Relaxed structures from a DFT study of interstitial F at the Σ9 (221)[1-10] symmetric tilt grain boundary in fluorite CoSi2

They can include metastable forms and reference structures, such as a clean host or a free molecule. Learned potentials proposed many of the starting structures, and made any amorphous part.

A periodic cell (Co84FSi168), relaxed in r2SCAN with the first 42 atoms held:
253
Lattice="11.276 0 0 0 11.276 0 0 0 24.9794" pbc="T T T"
Si 0.94 6.16 0.242
Si 4.698 6.16 0.242
Si 8.457 6.16 0.242
Co 2.819 4.987 0.597
Co 6.578 4.987 0.597
Co 10.336 4.987 0.597
Si 0.94 3.656 0.816
Si 4.698 3.656 0.816
Si 8.457 3.656 0.816
Si 2.819 9.243 1.074
Si 6.578 9.243 1.074
Si 10.336 9.243 1.074
Co 0.94 8.095 1.354
Co 4.698 8.095 1.354
Co 8.457 8.095 1.354
Si 2.819 6.859 1.876
Si 6.578 6.859 1.876
Si 10.336 6.859 1.876
Si 0.94 1.265 1.994
Si 4.698 1.265 1.994
Si 8.457 1.265 1.994
Si 0.94 6.903 22.986
Si 4.698 6.903 22.986
Si 8.457 6.903 22.986
Si 2.819 1.221 23.104
Si 6.578 1.221 23.104
Si 10.336 1.221 23.104
Co 0.94 2.457 23.626
Co 4.698 2.457 23.626
Co 8.457 2.457 23.626
Si 2.819 3.605 23.905
Si 6.578 3.605 23.905
Si 10.336 3.605 23.905
Si 0.94 9.294 24.164
Si 4.698 9.294 24.164
Si 8.457 9.294 24.164
Co 2.819 10.625 24.382
Co 6.578 10.625 24.382
Co 10.336 10.625 24.382
Si 0.94 0.522 24.738
Si 4.698 0.522 24.738
Si 8.457 0.522 24.738
Co 2.821 0.006 2.085
Co 6.578 0.008 2.093
Co 10.338 0.007 2.095
Si 2.822 4.385 2.744
Si 6.582 4.385 2.745
Si 10.336 4.386 2.745
Si 0.94 9.989 2.703
Si 4.702 9.989 2.702
Si 8.459 9.99 2.703
Co 0.941 3.136 3.098
Co 4.702 3.136 3.1
Co 8.46 3.136 3.11
Si 2.822 1.874 3.553
Si 6.582 1.875 3.57
Si 10.339 1.875 3.571
Si 0.942 7.505 3.61
Si 4.705 7.504 3.61
Si 8.46 7.509 3.611
Co 2.824 6.271 4.067
Co 6.586 6.272 4.068
Co 10.336 6.273 4.065
Si 2.826 10.661 4.388
Si 6.585 10.674 4.399
Si 10.342 10.673 4.401
Si 0.941 5.01 4.463
Si 4.707 5.01 4.469
Si 8.463 5.006 4.496
Co 0.944 9.424 4.866
Co 4.71 9.424 4.865
Co 8.463 9.432 4.866
Si 0.947 2.519 5.335
Si 4.714 2.521 5.338
Si 8.469 2.53 5.354
Si 2.828 8.175 5.351
Si 6.59 8.169 5.362
Si 10.339 8.172 5.358
Co 2.831 1.248 5.727
Co 6.592 1.262 5.761
Co 10.347 1.262 5.764
Si 0.951 0.007 6.215
Si 4.714 0.007 6.212
Si 8.471 0.01 6.221
Si 2.836 5.639 6.259
Si 6.603 5.647 6.261
Si 10.338 5.649 6.257
Co 0.943 4.386 6.671
Co 4.726 4.387 6.681
Co 8.473 4.384 6.725
Si 2.833 3.128 7.044
Si 6.601 3.118 7.12
Si 10.348 3.119 7.123
Si 0.947 8.783 7.08
Si 4.723 8.781 7.079
Si 8.468 8.799 7.079
Co 2.839 7.539 7.557
Co 6.61 7.537 7.571
Co 10.33 7.542 7.564
Si 2.841 0.616 7.941
Si 6.607 0.64 7.982
Si 10.352 0.644 7.988
Si 0.945 6.299 7.963
Si 4.726 6.289 7.996
Si 8.473 6.27 8.056
Co 4.727 10.649 8.414
Co 0.958 10.652 8.419
Co 8.48 10.658 8.424
Si 4.758 3.75 8.858
Si 0.939 3.757 8.851
Si 8.485 3.779 8.92
Si 2.842 9.433 8.863
Si 6.603 9.423 8.878
Si 10.359 9.425 8.877
Co 2.852 2.504 9.259
Co 6.611 2.507 9.387
Co 10.364 2.514 9.397
Si 0.954 1.261 9.717
Si 4.745 1.257 9.707
Si 8.488 1.265 9.75
Si 2.842 6.979 9.741
Si 6.62 6.959 9.742
Si 10.323 6.968 9.736
Si 2.846 4.526 10.183
Co 0.928 5.723 10.151
Co 4.743 5.686 10.214
Co 8.472 5.662 10.356
Si 6.583 4.415 10.465
Si 10.384 4.434 10.465
Si 0.964 10.054 10.629
Si 4.729 10.056 10.625
Si 8.483 10.053 10.619
Co 2.848 8.817 11.122
Co 10.361 8.823 11.149
Co 6.6 8.822 11.15
Si 2.857 1.683 11.356
Si 0.971 7.628 11.394
Si 4.718 7.633 11.392
Si 8.479 7.667 11.422
Si 6.604 1.995 11.69
Si 10.379 1.997 11.697
F 2.573 4.031 11.841
Co 8.494 0.648 11.892
Co 0.998 0.673 11.918
Co 4.716 0.675 11.91
Si 2.861 10.687 12.302
Si 6.604 10.763 12.255
Si 10.387 10.762 12.258
Si 6.586 5.065 12.722
Si 10.349 5.073 12.73
Co 0.923 6.308 13.145
Co 4.715 6.266 13.097
Co 8.462 6.252 13.079
Si 2.816 5.196 13.181
Si 2.832 7.675 13.246
Si 6.595 7.592 13.298
Si 10.316 7.611 13.297
Si 1.005 2.027 13.643
Si 4.646 2.034 13.627
Si 8.472 2.007 13.583
Co 6.59 3.145 13.862
Co 10.349 3.151 13.87
Co 2.828 3.213 14.268
Si 0.88 4.415 14.449
Si 4.775 4.401 14.421
Si 8.465 4.39 14.374
Si 2.819 9.983 14.526
Si 6.585 9.978 14.476
Si 10.328 9.98 14.482
Co 0.935 11.229 14.595
Co 4.702 11.232 14.584
Co 8.456 11.248 14.598
Si 6.573 1.264 15.215
Si 10.345 1.265 15.219
Si 8.458 6.866 15.229
Si 2.821 1.198 15.273
Si 0.924 6.875 15.304
Si 4.716 6.868 15.263
Co 2.822 8.103 15.607
Co 6.585 8.117 15.604
Co 10.325 8.119 15.61
Si 6.594 3.753 16.131
Si 10.327 3.756 16.139
Si 0.93 9.375 16.077
Si 4.707 9.375 16.072
Si 8.453 9.386 16.074
Si 2.815 3.811 16.349
Co 0.915 5.004 16.639
Co 4.721 5 16.615
Co 8.458 4.993 16.573
Si 0.931 0.586 16.924
Si 4.71 0.587 16.919
Si 8.457 0.593 16.906
Si 2.822 6.27 17.027
Si 6.595 6.265 17.012
Si 10.314 6.268 17.021
Co 2.82 1.818 17.428
Co 6.58 1.839 17.386
Co 10.334 1.838 17.39
Si 0.923 3.091 17.927
Si 4.714 3.094 17.921
Si 8.457 3.105 17.892
Si 2.821 8.731 17.858
Si 6.582 8.735 17.851
Si 10.331 8.736 17.856
Co 0.939 9.992 18.262
Co 4.699 9.993 18.258
Co 8.455 10.003 18.26
Si 2.818 11.229 18.744
Si 10.334 11.249 18.725
Si 6.576 11.251 18.723
Si 0.934 5.644 18.81
Si 4.705 5.64 18.796
Si 8.457 5.632 18.77
Co 2.821 6.889 19.239
Co 6.582 6.89 19.23
Co 10.329 6.892 19.236
Si 2.819 2.506 19.629
Si 6.581 2.504 19.605
Si 10.333 2.504 19.607
Si 0.936 8.151 19.64
Si 4.7 8.152 19.638
Si 8.453 8.158 19.636
Co 0.938 3.764 20.122
Co 4.7 3.765 20.118
Co 8.456 3.766 20.103
Si 0.937 10.63 20.484
Si 4.7 10.63 20.482
Si 8.456 10.634 20.483
Si 2.819 5.016 20.591
Si 6.578 5.017 20.582
Si 10.333 5.018 20.584
Co 2.818 0.614 20.919
Co 6.576 0.62 20.911
Co 10.335 0.619 20.912
Si 0.937 1.847 21.376
Si 4.697 1.849 21.375
Si 8.455 1.851 21.371
Si 2.819 7.509 21.418
Si 6.579 7.508 21.413
Si 10.334 7.509 21.416
Co 0.937 8.771 21.878
Co 4.7 8.771 21.876
Co 8.455 8.773 21.876
Si 2.817 10.012 22.241
Si 6.576 10.017 22.238
Si 10.333 10.016 22.238
Si 0.939 4.347 22.279
Si 4.699 4.346 22.276
Si 8.457 4.344 22.269
Co 2.819 5.646 22.894
Co 6.578 5.643 22.883
Co 10.336 5.643 22.886

A periodic cell (Co84FSi168), relaxed in r2SCAN with the first 42 atoms held:
253
Lattice="11.276 0 0 0 11.276 0 0 0 24.9794" pbc="T T T"
Si 0.94 6.16 0.242
Si 4.698 6.16 0.242
Si 8.457 6.16 0.242
Co 2.819 4.987 0.597
Co 6.578 4.987 0.597
Co 10.336 4.987 0.597
Si 0.94 3.656 0.816
Si 4.698 3.656 0.816
Si 8.457 3.656 0.816
Si 2.819 9.243 1.074
Si 6.578 9.243 1.074
Si 10.336 9.243 1.074
Co 0.94 8.095 1.354
Co 4.698 8.095 1.354
Co 8.457 8.095 1.354
Si 2.819 6.859 1.876
Si 6.578 6.859 1.876
Si 10.336 6.859 1.876
Si 0.94 1.265 1.994
Si 4.698 1.265 1.994
Si 8.457 1.265 1.994
Si 0.94 6.903 22.986
Si 4.698 6.903 22.986
Si 8.457 6.903 22.986
Si 2.819 1.221 23.104
Si 6.578 1.221 23.104
Si 10.336 1.221 23.104
Co 0.94 2.457 23.626
Co 4.698 2.457 23.626
Co 8.457 2.457 23.626
Si 2.819 3.605 23.905
Si 6.578 3.605 23.905
Si 10.336 3.605 23.905
Si 0.94 9.294 24.164
Si 4.698 9.294 24.164
Si 8.457 9.294 24.164
Co 2.819 10.625 24.382
Co 6.578 10.625 24.382
Co 10.336 10.625 24.382
Si 0.94 0.522 24.738
Si 4.698 0.522 24.738
Si 8.457 0.522 24.738
Co 2.82 0.004 2.094
Co 6.578 0.004 2.099
Co 10.338 0.004 2.098
Si 2.821 4.379 2.743
Si 6.579 4.381 2.745
Si 10.337 4.381 2.744
Si 0.941 9.984 2.708
Si 4.7 9.984 2.708
Si 8.458 9.983 2.71
Co 0.941 3.134 3.102
Co 4.7 3.134 3.105
Co 8.459 3.136 3.106
Si 2.821 1.871 3.564
Si 6.581 1.871 3.566
Si 10.338 1.871 3.566
Si 0.942 7.493 3.609
Si 4.702 7.494 3.609
Si 8.459 7.495 3.61
Co 2.822 6.261 4.064
Co 6.581 6.263 4.068
Co 10.338 6.262 4.066
Si 2.824 10.655 4.399
Si 6.583 10.658 4.402
Si 10.34 10.657 4.402
Si 0.942 5 4.487
Si 4.703 5 4.492
Si 8.46 5 4.496
Co 0.944 9.407 4.87
Co 4.705 9.407 4.871
Co 8.461 9.409 4.875
Si 0.946 2.513 5.342
Si 4.707 2.517 5.347
Si 8.465 2.522 5.349
Si 2.825 8.15 5.366
Si 6.585 8.147 5.378
Si 10.341 8.149 5.374
Co 2.828 1.251 5.747
Co 10.342 1.254 5.75
Co 6.589 1.256 5.751
Si 0.946 0.003 6.197
Si 4.71 0.003 6.198
Si 8.466 0 6.208
Si 2.828 5.614 6.249
Si 6.588 5.626 6.258
Si 10.345 5.624 6.256
Co 0.947 4.365 6.701
Co 4.711 4.37 6.713
Co 8.467 4.373 6.721
Si 2.83 3.104 7.11
Si 6.591 3.106 7.119
Si 10.344 3.104 7.12
Si 0.946 8.751 7.08
Si 4.715 8.752 7.081
Si 8.466 8.755 7.086
Co 2.833 7.485 7.569
Co 6.591 7.491 7.595
Co 10.342 7.493 7.587
Si 2.833 0.627 7.97
Si 6.601 0.633 7.972
Si 10.344 0.63 7.971
Si 0.948 6.241 8.039
Si 4.714 6.243 8.056
Si 8.467 6.243 8.067
Co 0.944 10.647 8.384
Co 4.725 10.646 8.386
Co 8.472 10.64 8.4
Si 2.836 9.422 8.784
Si 10.346 9.405 8.85
Si 0.946 3.74 8.881
Si 4.723 3.753 8.895
Si 8.475 3.759 8.908
Si 6.599 9.407 8.851
Co 2.837 2.487 9.351
Co 6.601 2.494 9.366
Co 10.351 2.485 9.369
Si 0.955 1.244 9.73
Si 4.723 1.249 9.715
Si 8.474 1.242 9.729
Si 2.836 6.916 9.735
Si 6.593 6.92 9.764
Si 10.341 6.913 9.751
Co 0.95 5.598 10.323
Si 2.832 4.376 10.415
Co 4.714 5.614 10.373
Co 8.47 5.624 10.388
Si 6.597 4.36 10.49
Si 10.349 4.356 10.483
Si 0.915 10.064 10.572
Si 4.754 10.063 10.58
Si 8.478 10.051 10.599
Co 2.826 8.88 10.934
Co 6.602 8.814 11.11
Co 10.35 8.808 11.111
Si 0.929 7.609 11.311
Si 4.715 7.656 11.357
Si 8.474 7.663 11.405
Si 6.623 2 11.676
Si 10.36 1.981 11.677
Si 2.842 2.058 11.677
Co 0.952 0.641 11.902
Co 4.766 0.671 11.88
Co 8.486 0.653 11.881
Si 2.877 10.919 12.051
Si 6.625 10.735 12.242
Si 10.344 10.727 12.243
Si 2.847 5.025 12.656
Si 6.59 5.117 12.725
Si 10.319 5.101 12.72
Co 0.964 6.24 13.039
Co 4.688 6.294 13.069
Co 8.463 6.3 13.094
F 2.573 8.849 13.054
Si 6.57 7.626 13.291
Si 10.379 7.609 13.287
Si 0.949 2.018 13.587
Si 4.722 2.027 13.578
Si 8.466 2.03 13.563
Si 2.817 7.252 13.7
Co 6.594 3.187 13.849
Co 10.342 3.175 13.846
Co 2.837 3.164 13.856
Si 0.946 4.401 14.361
Si 4.714 4.418 14.361
Si 8.468 4.419 14.366
Si 6.579 10.024 14.481
Si 10.363 10.033 14.488
Co 4.703 0.004 14.634
Co 8.463 0.004 14.597
Si 2.821 10.124 14.639
Co 0.947 0.027 14.69
Si 2.83 1.323 15.238
Si 6.592 1.297 15.215
Si 10.332 1.299 15.225
Si 8.471 6.9 15.239
Si 0.933 6.888 15.252
Si 4.729 6.901 15.271
Co 6.59 8.145 15.592
Co 10.355 8.142 15.584
Co 2.835 8.134 15.777
Si 2.833 3.789 16.109
Si 6.591 3.783 16.107
Si 10.344 3.78 16.106
Si 0.943 9.395 16.103
Si 4.719 9.393 16.096
Si 8.471 9.409 16.055
Co 0.947 5.008 16.561
Co 4.712 5.011 16.566
Co 8.468 5.016 16.563
Si 0.943 0.633 16.947
Si 4.71 0.628 16.925
Si 8.464 0.619 16.905
Si 6.594 6.277 16.999
Si 10.341 6.276 16.997
Si 2.827 6.238 17.058
Co 2.831 1.887 17.401
Co 6.59 1.874 17.383
Co 10.332 1.879 17.393
Si 6.588 8.754 17.85
Si 10.342 8.753 17.847
Si 0.94 3.13 17.892
Si 4.713 3.132 17.894
Si 8.46 3.138 17.888
Si 2.824 8.773 17.955
Co 8.464 10.018 18.249
Co 0.933 10.03 18.287
Co 4.717 10.032 18.278
Si 2.825 0.004 18.716
Si 6.595 0.004 18.716
Si 10.33 0.004 18.718
Si 0.944 5.641 18.766
Si 4.707 5.643 18.769
Si 8.463 5.645 18.761
Co 6.585 6.9 19.218
Co 10.34 6.899 19.216
Co 2.824 6.888 19.261
Si 2.824 2.525 19.612
Si 6.583 2.521 19.6
Si 10.337 2.523 19.605
Si 0.937 8.162 19.641
Si 4.709 8.165 19.638
Si 8.462 8.166 19.625
Co 0.94 3.778 20.107
Co 4.705 3.779 20.108
Co 8.458 3.783 20.103
Si 0.938 10.646 20.503
Si 4.703 10.646 20.499
Si 8.459 10.641 20.477
Si 2.821 5.02 20.591
Si 6.581 5.031 20.576
Si 10.337 5.03 20.574
Co 2.82 0.628 20.912
Co 6.582 0.63 20.909
Co 10.334 0.631 20.911
Si 0.939 1.862 21.367
Si 4.7 1.862 21.368
Si 8.457 1.865 21.367
Si 2.82 7.511 21.43
Si 6.58 7.51 21.408
Si 10.337 7.51 21.407
Co 0.938 8.774 21.879
Co 4.701 8.775 21.877
Co 8.458 8.774 21.869
Si 2.819 10.02 22.238
Si 6.58 10.022 22.235
Si 10.333 10.022 22.235
Si 0.939 4.348 22.271
Si 4.701 4.348 22.272
Si 8.458 4.348 22.269
Co 2.819 5.642 22.895
Co 6.578 5.644 22.881
Co 10.337 5.643 22.879

A slab (Co84FSi168), relaxed in r2SCAN with the first 42 atoms held:
253
Lattice="11.276 0 0 0 11.276 0 0 0 37.57" pbc="T T F"
Si 0.838 6.887 16.794
Si 4.597 6.887 16.794
Si 8.356 6.887 16.794
Si 2.748 1.218 16.913
Si 6.507 1.218 16.913
Si 10.266 1.218 16.913
Co 0.875 2.453 17.428
Co 4.633 2.453 17.428
Co 8.392 2.453 17.428
Si 2.754 3.601 17.701
Si 6.513 3.601 17.701
Si 10.271 3.601 17.701
Si 0.875 9.292 17.97
Si 4.634 9.292 17.97
Si 8.392 9.292 17.97
Co 2.731 10.625 18.199
Co 6.49 10.625 18.199
Co 10.249 10.625 18.199
Si 0.838 0.519 18.541
Si 4.596 0.519 18.541
Si 8.355 0.519 18.541
Si 1.045 6.157 19.025
Si 4.804 6.157 19.025
Si 8.562 6.157 19.025
Co 2.91 4.987 19.367
Co 6.669 4.987 19.367
Co 10.427 4.987 19.367
Si 1.008 3.654 19.596
Si 4.766 3.654 19.596
Si 8.525 3.654 19.596
Si 2.888 9.239 19.865
Si 6.646 9.239 19.865
Si 10.405 9.239 19.865
Co 1.008 8.091 20.138
Co 4.767 8.091 20.138
Co 8.525 8.091 20.138
Si 2.893 6.856 20.653
Si 6.652 6.856 20.653
Si 10.41 6.856 20.653
Si 1.044 1.249 20.772
Si 4.803 1.249 20.772
Si 8.562 1.249 20.772
Si 2.747 5.026 6.491
Si 6.506 5.026 6.491
Si 10.265 5.026 6.491
Co 0.867 6.33 6.804
Co 4.626 6.33 6.804
Co 8.385 6.33 6.804
Si 2.747 7.517 7.316
Si 6.506 7.517 7.316
Si 10.264 7.517 7.316
Si 0.867 1.934 7.374
Si 4.626 1.934 7.374
Si 8.384 1.934 7.374
Co 2.746 3.152 7.702
Co 6.504 3.152 7.702
Co 10.263 3.152 7.702
Si 0.866 4.428 8.098
Si 4.625 4.428 8.098
Si 8.384 4.428 8.098
Si 2.746 10.047 8.156
Si 6.504 10.047 8.156
Si 10.263 10.047 8.156
Co 0.866 11.25 8.527
Co 4.625 11.25 8.527
Co 8.383 11.25 8.527
Si 2.745 1.252 8.993
Si 6.504 1.252 8.993
Si 10.263 1.252 8.993
Si 0.868 6.91 9.007
Si 4.627 6.91 9.007
Si 8.386 6.91 9.007
Co 2.748 8.15 9.488
Co 6.506 8.15 9.488
Co 10.265 8.15 9.488
Si 2.745 3.779 9.895
Si 6.504 3.779 9.895
Si 10.263 3.779 9.895
Si 0.867 9.4 9.897
Si 4.625 9.4 9.897
Si 8.384 9.4 9.897
Co 0.865 5.033 10.329
Co 4.624 5.033 10.329
Co 8.383 5.033 10.329
Si 0.863 0.621 10.741
Si 4.622 0.621 10.741
Si 8.381 0.621 10.741
Si 2.743 6.266 10.802
Si 6.502 6.266 10.803
Si 10.261 6.266 10.802
Co 2.742 1.882 11.198
Co 6.5 1.882 11.198
Co 10.259 1.882 11.198
Si 0.861 3.139 11.652
Si 4.62 3.139 11.652
Si 8.378 3.139 11.652
Si 2.74 8.771 11.698
Si 6.499 8.771 11.698
Si 10.258 8.771 11.698
Co 0.862 10.03 12.105
Co 4.62 10.03 12.105
Co 8.379 10.03 12.105
Si 2.741 0.003 12.517
Si 6.499 0.003 12.517
Si 10.258 0.003 12.517
Si 0.86 5.642 12.554
Si 4.619 5.642 12.554
Si 8.377 5.642 12.554
Co 2.739 6.888 13.025
Co 6.497 6.888 13.026
Co 10.256 6.888 13.025
Si 2.738 2.52 13.41
Si 6.497 2.52 13.411
Si 10.255 2.52 13.41
Si 0.857 8.156 13.439
Si 4.616 8.156 13.439
Si 8.374 8.156 13.439
Co 0.856 3.773 13.886
Co 4.615 3.773 13.886
Co 8.374 3.773 13.886
Si 0.859 10.638 14.316
Si 4.617 10.638 14.316
Si 8.376 10.638 14.316
Si 2.734 5.018 14.365
Si 6.493 5.018 14.365
Si 10.251 5.018 14.365
Co 2.738 0.627 14.717
Co 6.497 0.627 14.717
Co 10.255 0.627 14.717
Si 0.858 1.861 15.166
Si 4.617 1.861 15.167
Si 8.375 1.861 15.167
Si 2.726 7.504 15.214
Si 6.485 7.504 15.214
Si 10.244 7.504 15.214
Co 0.851 8.763 15.686
Co 4.61 8.763 15.686
Co 8.369 8.763 15.686
Si 2.732 10.016 16.049
Si 6.491 10.016 16.049
Si 10.25 10.016 16.049
Si 0.854 4.34 16.06
Si 4.613 4.34 16.06
Si 8.372 4.34 16.06
Co 2.722 5.63 16.668
Co 6.481 5.63 16.668
Co 10.239 5.63 16.668
Co 2.922 11.268 20.897
Co 6.68 11.266 20.9
Co 10.439 11.268 20.897
Si 2.909 4.381 21.518
Si 6.668 4.379 21.517
Si 10.427 4.381 21.518
Si 1.032 9.976 21.511
Si 4.79 9.976 21.508
Si 8.549 9.976 21.508
Co 1.033 3.126 21.877
Co 4.791 3.127 21.879
Co 8.551 3.127 21.88
Si 2.918 1.866 22.349
Si 6.677 1.868 22.346
Si 10.435 1.866 22.349
Si 1.027 7.502 22.397
Si 4.785 7.5 22.399
Si 8.544 7.5 22.399
Co 6.666 6.266 22.849
Co 2.907 6.269 22.853
Co 10.424 6.269 22.853
Si 1.029 5.001 23.244
Si 4.788 5.002 23.249
Si 8.546 5.002 23.249
Si 2.912 10.653 23.197
Si 6.672 10.653 23.201
Si 10.432 10.653 23.197
Co 1.035 9.406 23.687
Co 4.792 9.406 23.685
Co 8.554 9.407 23.685
Si 1.037 2.517 24.12
Si 4.794 2.52 24.125
Si 8.557 2.52 24.125
Si 2.915 8.154 24.166
Si 6.673 8.155 24.159
Si 10.432 8.155 24.166
Co 2.914 1.247 24.537
Co 10.437 1.247 24.537
Co 6.675 1.253 24.53
Si 1.038 0.003 25.014
Si 4.798 0.009 25.003
Si 8.553 0.009 25.003
Si 2.915 5.646 25.053
Si 6.675 5.644 25.051
Si 10.435 5.647 25.053
Co 1.038 4.393 25.45
Co 4.794 4.398 25.462
Co 8.559 4.398 25.462
Si 2.917 3.136 25.857
Si 6.677 3.139 25.854
Si 10.437 3.136 25.857
Si 1.039 8.775 25.914
Si 4.801 8.777 25.917
Si 8.552 8.777 25.918
Co 2.921 7.519 26.392
Co 6.678 7.517 26.378
Co 10.435 7.519 26.392
Si 2.922 0.625 26.756
Si 6.679 0.635 26.752
Si 10.436 0.626 26.757
Si 1.041 6.264 26.805
Si 4.8 6.258 26.832
Si 8.556 6.258 26.833
Co 1.042 10.669 27.246
Co 4.809 10.68 27.229
Co 8.552 10.68 27.229
Si 2.927 9.438 27.634
Si 10.435 9.438 27.634
Si 1.043 3.746 27.65
Si 4.801 3.766 27.672
Si 8.562 3.766 27.672
Si 6.681 9.424 27.664
Co 2.925 2.502 28.056
Co 6.683 2.514 28.05
Co 10.44 2.502 28.056
Si 1.045 1.281 28.559
Si 4.808 1.285 28.552
Si 8.558 1.285 28.553
Si 2.914 6.882 28.618
Si 6.681 6.893 28.586
Si 10.447 6.882 28.618
Co 1.043 5.604 28.983
Co 4.806 5.614 29.049
Co 8.556 5.614 29.049
Si 2.92 4.396 29.401
Si 6.682 4.39 29.424
Si 10.444 4.396 29.403
Si 1.044 10.079 29.501
Si 4.817 10.1 29.463
Si 8.546 10.1 29.463
Co 2.936 8.838 29.804
Co 10.427 8.838 29.804
Co 6.682 8.815 29.862
Si 6.683 1.936 30.247
Si 1.045 7.573 30.241
Si 4.804 7.597 30.163
Si 8.561 7.597 30.163
Si 2.929 1.93 30.254
Si 10.437 1.931 30.255
Co 1.044 0.728 30.762
Co 4.812 0.727 30.759
Co 8.553 0.726 30.759
Si 2.936 10.712 31.042
Si 10.431 10.711 31.042
Si 6.683 10.698 31.072
F 1.044 7.154 31.794
